Relaxed surfaces of Th5Zn2As2N6 (P-3m1)

Miller indices refer to the conventional cell with roughly a = 3.9 Å, c = 19.6 Å. A slab's termination, or an adsorbate's site, needn't be the most stable one. Unless it was free, the lattice is the bulk crystal's, which may come from another functional.

A (01-13) slab (8 As, 24 N, 20 Th and 8 Zn atoms), relaxed in r2SCAN with the first 26 atoms held:
60
Lattice="3.9691 0 0 -1.9845 22.2941 0 0 0 27.5956" pbc="T T F"
Th 0 17.007 11.618
N 1.985 4.234 11.82
N 1.985 19.147 11.794
As 0 11.349 11.986
Th 1.985 13.852 11.972
Th 0 20.704 12.274
Th 0 5.262 12.576
As 1.985 7.765 12.563
N 0 14.88 12.728
N 1.985 22.261 12.754
Th 1.985 2.107 12.93
Zn 0 9.024 13.198
N 0 3.126 13.691
N 0 17.578 13.905
Zn 0 11.68 14.397
Th 1.985 18.597 14.666
N 0 20.737 14.841
N 0 5.824 14.868
As 1.985 12.939 15.033
Th 0 15.442 15.019
Th 0 0 15.322
Th 1.985 6.852 15.624
As 0 9.355 15.61
N 1.985 1.557 15.802
N 1.985 16.47 15.775
Th 0 3.697 15.977
N 0 14.391 7.999
As 1.985 9.862 8.604
Th 1.985 15.4 8.621
Zn 0 8.498 8.663
N 0 2.555 8.943
Th 0 12.338 8.928
As 0 6.126 9.173
N 0 17.865 9.276
Th 1.985 3.591 9.482
Th 1.985 19.2 9.472
N 1.985 13.267 9.69
N 0 20.876 9.923
Th 0 0.57 9.996
Zn 1.985 7.053 10.23
N 1.985 1.525 10.709
N 1.985 15.925 10.859
Zn 1.985 10.102 11.118
Zn 1.985 10.603 16.478
N 1.985 4.779 16.737
N 1.985 19.179 16.887
Zn 1.985 13.652 17.366
Th 0 20.134 17.6
N 1.985 22.122 17.673
N 1.985 7.437 17.906
Th 1.985 1.504 18.123
Th 1.985 17.113 18.114
N 0 2.839 18.32
As 0 14.578 18.422
Th 0 8.366 18.667
N 0 18.15 18.653
Zn 0 12.206 18.933
Th 1.985 5.304 18.975
As 1.985 10.842 18.991
N 0 6.313 19.596

A (0001) slab (2 As, 6 N, 5 Th and 2 Zn atoms), relaxed in r2SCAN:
15
Lattice="3.9691 0 0 -1.9845 3.4373 0 0 0 33.5862" pbc="T T F"
Zn 0 2.292 8.085
As 1.985 1.146 8.541
Th 0 0 10.858
N 0 2.292 11.416
N 0 0 13.268
Th 0 2.292 13.818
N 1.985 1.146 15.635
Th 0 0 16.793
N 0 2.292 17.951
Th 1.985 1.146 19.768
N 0 0 20.318
N 1.985 1.146 22.17
Th 0 0 22.729
As 0 2.292 25.045
Zn 1.985 1.146 25.501

A (01-11) slab (8 As, 24 N, 20 Th and 8 Zn atoms), relaxed in r2SCAN:
60
Lattice="3.9691 0 0 -1.9845 20.0625 0 0 0 29.8785" pbc="T T F"
N 0 5.253 8.213
Th 0 3.141 8.793
Th 1.985 6.215 8.901
As 0 8.665 9.199
Zn 0 11.079 9.324
N 1.985 3.756 9.488
As 1.985 12.347 9.716
N 1.985 19.616 9.904
Th 1.985 0.526 10.322
Zn 1.985 9.423 10.429
N 0 16.758 10.448
Th 0 14.579 10.818
N 0 2.325 11.141
N 1.985 6.245 11.198
Th 1.985 17.61 11.238
N 1.985 15.202 11.832
Th 1.985 3.925 11.934
Zn 1.985 11.94 12.217
Th 0 7.059 12.288
N 0 19.953 12.512
N 0 4.826 12.882
As 1.985 9.436 12.896
Th 0 1.151 13.385
As 0 12.852 13.405
N 1.985 17.537 13.689
Zn 0 10.378 13.985
N 1.985 2.552 14.217
Th 1.985 15.189 14.177
N 0 7.056 14.67
Th 0 18.28 14.658
Th 0 4.727 15.221
N 0 15.951 15.208
N 0 0.393 15.661
Th 1.985 7.818 15.701
Zn 0 12.63 15.894
N 1.985 5.47 16.19
Th 1.985 1.794 16.493
As 0 10.155 16.474
As 1.985 13.571 16.983
N 0 18.181 16.996
N 0 3.054 17.366
Th 0 15.948 17.591
Zn 1.985 11.067 17.661
Th 1.985 19.082 17.945
N 1.985 7.805 18.046
Th 1.985 5.397 18.64
N 1.985 0.619 18.737
N 1.985 16.762 18.681
Th 0 8.428 19.061
N 0 6.25 19.431
Zn 1.985 13.584 19.449
Th 0 2.418 19.557
N 1.985 3.391 19.974
As 1.985 10.66 20.162
N 1.985 19.251 20.391
Zn 0 11.928 20.554
As 0 14.342 20.68
Th 1.985 16.792 20.977
Th 0 19.866 21.085
N 0 17.754 21.666
